Relaxed point defects in Bi2W2O9 (Pbcn)

Each is one defect in a periodic cell, named by the atoms that it adds and removes. Nearby atoms may have rearranged, and its site needn't be the most stable one. Unless it was free, the lattice is the bulk crystal's, which may come from another functional.

N in place of one O atom (Bi32NO143W32, charge +2, atomic moments summing to 0.7 μB), loosely relaxed in r2SCAN:
208
Lattice="0 0 10.9163 0 -10.873 5.4581 23.8366 0 0" pbc="T T T"
Bi 7.262 -1.456 0.766
W 1.79 -1.371 0.925
O 23.769 -1.688 1.319
O 3.579 -0.992 1.258
O 20.185 -0.956 1.576
W 21.973 -1.381 1.862
Bi 16.533 -1.498 1.98
O 5.972 -2.648 2.276
O 10.344 -2.472 2.327
O 9.802 -5.252 2.703
O 2.013 -2.521 2.719
O 21.733 -2.899 2.799
O 14.027 -0.166 2.763
O 13.487 -2.945 3.141
O 22.274 -5.709 3.197
O 17.819 -5.492 3.168
O 17.854 -2.771 3.208
O 22.288 -0.238 3.17
O 17.814 -0.066 3.208
Bi 4.71 -6.663 3.493
Bi 7.276 -3.943 3.494
Bi 4.69 -1.237 3.498
W 10.078 -6.762 3.645
W 10.088 -1.323 3.648
W 1.833 -4.043 3.656
O 3.629 -4.396 3.929
O 8.286 -7.165 3.967
O 8.294 -1.715 3.975
O 11.904 -6.457 4.106
O 11.918 -1.022 4.102
O 15.516 -7.17 4.192
O 20.196 -4.473 4.179
O 23.812 -3.812 4.184
O 15.531 -1.737 4.221
W 13.722 -6.76 4.546
W 21.99 -4.14 4.527
Bi 19.022 -6.719 4.601
W 13.732 -1.326 4.552
Bi 16.508 -9.386 4.723
Bi 16.523 -3.945 4.716
Bi 19.081 -1.242 4.673
O 5.959 -8.2 5.005
O 6.002 -5.465 4.996
O 5.974 -2.751 5.005
O 5.964 -0.039 5
O 10.33 -8.364 5.066
O 1.658 -5.649 5.081
O 10.342 -2.93 5.061
O 1.56 -0.191 5.074
O 21.702 -8.052 5.396
O 9.787 -5.584 5.425
O 2.1 -2.853 5.433
O 9.805 -0.155 5.429
O 14.043 -10.703 5.5
O 2.041 -8.317 5.463
O 14.024 -5.262 5.494
O 21.691 -2.6 5.538
O 22.223 -10.706 5.815
O 17.801 -10.816 5.932
O 17.823 -8.088 5.911
O 13.483 -7.92 5.863
O 17.829 -5.374 5.9
O 22.147 -5.272 5.893
O 17.851 -2.671 5.932
O 13.484 -2.485 5.867
Bi 4.702 -9.619 6.234
Bi 7.26 -6.902 6.215
Bi 4.756 -4.154 6.237
Bi 7.258 -1.444 6.221
W 10.085 -9.528 6.379
W 1.998 -6.791 6.397
W 10.083 -4.088 6.377
W 1.835 -1.357 6.383
O 3.773 -6.487 6.649
O 8.29 -9.137 6.715
O 8.298 -3.667 6.714
O 3.615 -0.962 6.717
O 11.917 -9.831 6.822
O 11.91 -4.398 6.825
O 23.827 -1.677 6.833
W 21.794 -7.116 6.937
O 15.53 -3.699 6.95
O 15.526 -9.109 6.95
N 0.004 -6.867 6.997
O 20.119 -6.45 7.004
O 20.213 -0.952 6.972
W 21.976 -1.484 7.151
W 13.729 -9.53 7.282
W 13.728 -4.099 7.281
Bi 19.078 -9.66 7.429
Bi 19.09 -4.188 7.353
Bi 16.552 -6.911 7.454
Bi 16.55 -1.48 7.454
O 5.967 -10.81 7.73
O 5.974 -8.09 7.744
O 6.008 -5.362 7.74
O 5.966 -2.647 7.73
O 1.52 -10.628 7.785
O 10.344 -7.911 7.784
O 1.794 -5.192 7.776
O 10.356 -2.47 7.786
O 21.672 -8.42 8.134
O 23.277 -6.318 8.065
O 9.817 -10.684 8.167
O 2.112 -7.969 8.151
O 14.013 -5.609 8.218
O 9.799 -5.252 8.162
O 2.092 -2.517 8.186
O 14.029 -0.169 8.22
O 21.726 -2.828 8.274
O 13.474 -8.385 8.605
O 13.481 -2.949 8.601
O 22.302 -0.234 8.559
O 17.84 -8.214 8.667
O 17.894 -5.485 8.652
O 17.889 -2.779 8.662
O 17.827 -0.046 8.655
Bi 7.262 -9.399 8.95
Bi 4.766 -6.682 8.997
Bi 7.278 -3.935 8.956
Bi 4.701 -1.24 8.97
W 1.818 -9.484 9.105
W 10.08 -6.762 9.103
W 1.92 -4.04 9.123
W 10.094 -1.321 9.105
O 3.599 -9.896 9.411
O 8.292 -7.171 9.433
O 20.663 -4.853 9.377
O 23.816 -3.864 9.433
O 8.299 -1.714 9.427
O 23.813 -9.159 9.54
O 3.693 -4.355 9.466
O 11.907 -6.458 9.559
O 11.924 -1.022 9.565
O 20.21 -9.888 9.678
O 15.525 -7.167 9.681
O 15.537 -1.745 9.671
W 22.001 -9.492 10.019
W 13.724 -6.761 10.009
W 13.741 -1.329 10.007
Bi 19.112 -6.748 10.147
W 22.104 -4.019 10.084
Bi 16.52 -9.397 10.18
Bi 16.579 -3.973 10.166
Bi 19.08 -1.226 10.155
O 10.336 -8.367 10.524
O 5.96 -8.188 10.457
O 1.618 -5.628 10.521
O 6.004 -5.473 10.477
O 10.341 -2.93 10.518
O 5.973 -2.751 10.465
O 1.551 -0.208 10.526
O 5.971 -0.044 10.461
O 2.118 -8.292 10.873
O 21.728 -7.956 10.927
O 9.795 -5.587 10.883
O 2.035 -2.877 10.882
O 9.81 -0.154 10.888
O 14.032 -10.7 10.958
O 14.017 -5.261 10.954
O 21.545 -2.569 10.98
O 22.266 -10.626 11.338
O 13.475 -7.919 11.326
O 13.494 -2.484 11.327
O 17.817 -10.823 11.383
O 17.831 -8.106 11.391
O 17.894 -5.369 11.354
O 22.379 -5.152 11.413
O 17.859 -2.664 11.386
Bi 4.696 -9.613 11.69
Bi 7.269 -6.904 11.691
Bi 4.732 -4.161 11.718
W 10.082 -9.529 11.837
W 1.846 -6.802 11.839
W 10.085 -4.089 11.833
O 8.288 -9.136 12.166
O 3.629 -6.401 12.19
O 8.295 -3.678 12.167
O 11.913 -9.838 12.282
O 0.014 -7.118 12.279
O 11.91 -4.39 12.284
O 15.521 -9.11 12.412
O 20.253 -6.392 12.41
O 15.537 -3.711 12.409
W 13.722 -9.534 12.741
W 22.024 -6.835 12.737
W 13.731 -4.095 12.735
Bi 19.09 -9.626 12.865
Bi 16.515 -6.913 12.873
Bi 19.124 -4.18 12.896
O 5.961 -10.801 13.192
O 5.957 -8.09 13.187
O 10.342 -7.911 13.242
O 6.002 -5.37 13.192
O 1.547 -10.623 13.255
O 1.549 -5.19 13.256
O 9.818 -10.683 13.625
O 21.745 -8.361 13.63
O 2.109 -7.966 13.628
O 14.005 -5.608 13.672
O 13.46 -8.389 14.062
O 17.829 -8.192 14.105
Bi 7.246 -9.391 14.413
W 1.83 -9.474 14.569
O 3.608 -9.868 14.913
O 23.829 -9.157 15.031
O 20.193 -9.875 15.097
W 22.039 -9.748 15.26
